Relaxed surfaces of Ho2NiSi3 (Fmmm)

Miller indices refer to the conventional cell with roughly a = 7.9 Å, b = 8.1 Å, c = 13.8 Å. A slab's termination, or an adsorbate's site, needn't be the most stable one. Unless it was free, the lattice is the bulk crystal's, which may come from another functional.

A (010) slab (8 Ho, 4 Ni and 12 Si atoms), relaxed in r2SCAN with the first 12 atoms held:
24
Lattice="7.8839 0 0 -3.942 6.83 0 0 0 21.4176" pbc="T T F"
Ho 0 0 9.651
Ho 3.942 0 9.718
Ho -1.971 3.415 9.685
Ho 1.971 3.415 9.685
Si 1.902 1.172 11.699
Si 5.982 1.172 11.699
Ni 0 2.277 11.699
Si 3.942 2.343 11.699
Si 0 4.487 11.699
Ni 3.942 4.553 11.699
Si -2.04 5.658 11.699
Si 2.04 5.658 11.699
Si 2.016 1.162 7.707
Si 5.868 1.162 7.707
Si 0 2.325 7.71
Si 3.942 4.505 7.71
Si -1.926 5.668 7.707
Si 1.926 5.668 7.707
Ni 3.942 2.274 7.943
Ni 0 4.556 7.943
Ho 0 0 13.602
Ho 3.942 0 13.592
Ho -1.971 3.415 13.595
Ho 1.971 3.415 13.595

A (010) slab (8 Ho, 4 Ni and 12 Si atoms), relaxed in r2SCAN with the first 12 atoms held:
24
Lattice="7.8839 0 0 -3.942 6.83 0 0 0 21.4176" pbc="T T F"
Si 2.016 1.162 6.457
Si 5.868 1.162 6.457
Si 0 2.325 6.46
Si 3.942 4.505 6.46
Si -1.926 5.668 6.457
Si 1.926 5.668 6.457
Ni 3.942 2.274 6.693
Ni 0 4.556 6.693
Ho 0 0 8.401
Ho -1.971 3.415 8.435
Ho 1.971 3.415 8.435
Ho 3.942 0 8.468
Si 1.912 1.17 10.479
Si 5.972 1.17 10.479
Si 3.942 2.34 10.523
Si 0 4.49 10.523
Si -2.03 5.66 10.479
Si 2.03 5.66 10.479
Ni 0 2.27 10.727
Ni 3.942 4.56 10.727
Ho 0 0 12.401
Ho 3.942 0 12.378
Ho -1.971 3.415 12.412
Ho 1.971 3.415 12.412

A (010) slab (8 Ho, 4 Ni and 12 Si atoms), relaxed in r2SCAN with the first 12 atoms held:
24
Lattice="7.8839 0 0 -3.942 6.83 0 0 0 21.4176" pbc="T T F"
Ho 0 0 6.566
Ho 3.942 0 6.576
Ho -1.971 3.415 6.573
Ho 1.971 3.415 6.573
Si 1.902 1.172 8.468
Si 5.982 1.172 8.468
Ni 0 2.277 8.468
Si 3.942 2.343 8.468
Si 0 4.487 8.468
Ni 3.942 4.553 8.468
Si -2.04 5.658 8.468
Si 2.04 5.658 8.468
Ho 0 0 10.513
Ho 3.942 0 10.581
Ho -1.971 3.415 10.588
Ho 1.971 3.415 10.588
Ni 3.942 2.271 12.296
Ni 0 4.559 12.296
Si 2.008 1.16 12.53
Si 5.876 1.16 12.53
Si 0 2.32 12.525
Si 3.942 4.51 12.525
Si -1.934 5.67 12.53
Si 1.934 5.67 12.53

A (010) slab with CH3 added as an adsorbate (1 C, 3 H, 8 Ho, 4 Ni and 12 Si atoms), relaxed in r2SCAN with the first 12 atoms held:
28
Lattice="7.8839 0 0 -3.942 6.83 0 0 0 21.4176" pbc="T T F"
Si 2.016 1.162 6.457
Si 5.868 1.162 6.457
Si 0 2.325 6.46
Si 3.942 4.505 6.46
Si -1.926 5.668 6.457
Si 1.926 5.668 6.457
Ni 3.942 2.274 6.693
Ni 0 4.556 6.693
Ho 0 0 8.401
Ho -1.971 3.415 8.435
Ho 1.971 3.415 8.435
Ho 3.942 0 8.468
Si 2.036 5.661 10.357
Si 5.97 1.167 10.526
Si 3.925 2.33 10.499
Si -2.028 5.682 10.454
Si 1.895 1.183 10.559
Si 0.006 4.502 10.576
Ni 3.946 4.561 10.699
Ni -0.012 2.281 10.789
Ho 5.856 3.458 12.391
Ho 2.027 3.563 12.438
Ho 3.847 6.724 12.432
Ho 0.09 6.786 12.397
C 1.924 5.744 14.096
H 2.031 4.774 14.625
H 1.011 6.133 14.592
H 2.699 6.328 14.634

A (010) slab with CH3 added as an adsorbate (1 C, 3 H, 8 Ho, 4 Ni and 12 Si atoms), relaxed in r2SCAN with the first 12 atoms held:
28
Lattice="7.8839 0 0 -3.942 6.83 0 0 0 21.4176" pbc="T T F"
Si 2.016 1.162 6.457
Si 5.868 1.162 6.457
Si 0 2.325 6.46
Si 3.942 4.505 6.46
Si -1.926 5.668 6.457
Si 1.926 5.668 6.457
Ni 3.942 2.274 6.693
Ni 0 4.556 6.693
Ho 0 0 8.401
Ho -1.971 3.415 8.435
Ho 1.971 3.415 8.435
Ho 3.942 0 8.468
Si 1.906 1.173 10.45
Si -2.037 5.656 10.441
Si 5.981 1.163 10.49
Si 3.946 2.325 10.528
Si 0.003 4.505 10.531
Si 2.038 5.668 10.488
Ni 0.004 2.278 10.761
Ni 3.945 4.552 10.758
Ho 5.917 3.375 12.394
Ho 1.979 3.461 12.393
Ho -0.113 6.827 12.416
Ho -3.831 6.824 12.462
C -2.031 6.777 14.156
H 1.346 0.829 14.535
H -2.629 5.91 14.514
H -1.157 6.753 14.824

A (010) slab with CH3 added as an adsorbate (1 C, 3 H, 8 Ho, 4 Ni and 12 Si atoms), relaxed in r2SCAN with the first 12 atoms held:
28
Lattice="7.8839 0 0 -3.942 6.83 0 0 0 21.4176" pbc="T T F"
Ho 0 0 6.566
Ho 3.942 0 6.576
Ho -1.971 3.415 6.573
Ho 1.971 3.415 6.573
Si 1.902 1.172 8.468
Si 5.982 1.172 8.468
Ni 0 2.277 8.468
Si 3.942 2.343 8.468
Si 0 4.487 8.468
Ni 3.942 4.553 8.468
Si -2.04 5.658 8.468
Si 2.04 5.658 8.468
Ho 0 0.014 10.54
Ho 3.942 0.002 10.519
Ho -1.958 3.402 10.59
Ho 1.958 3.402 10.59
Ni 0 4.564 12.193
Ni 3.942 2.291 12.336
Si 2.044 1.125 12.424
Si 5.839 1.125 12.424
Si 3.942 4.514 12.489
Si -1.917 5.66 12.501
Si 1.917 5.66 12.501
Si 0 2.364 12.774
C 0 2.465 14.683
H -0.888 3.003 15.016
H 0.888 3.003 15.016
H 0 1.468 15.124
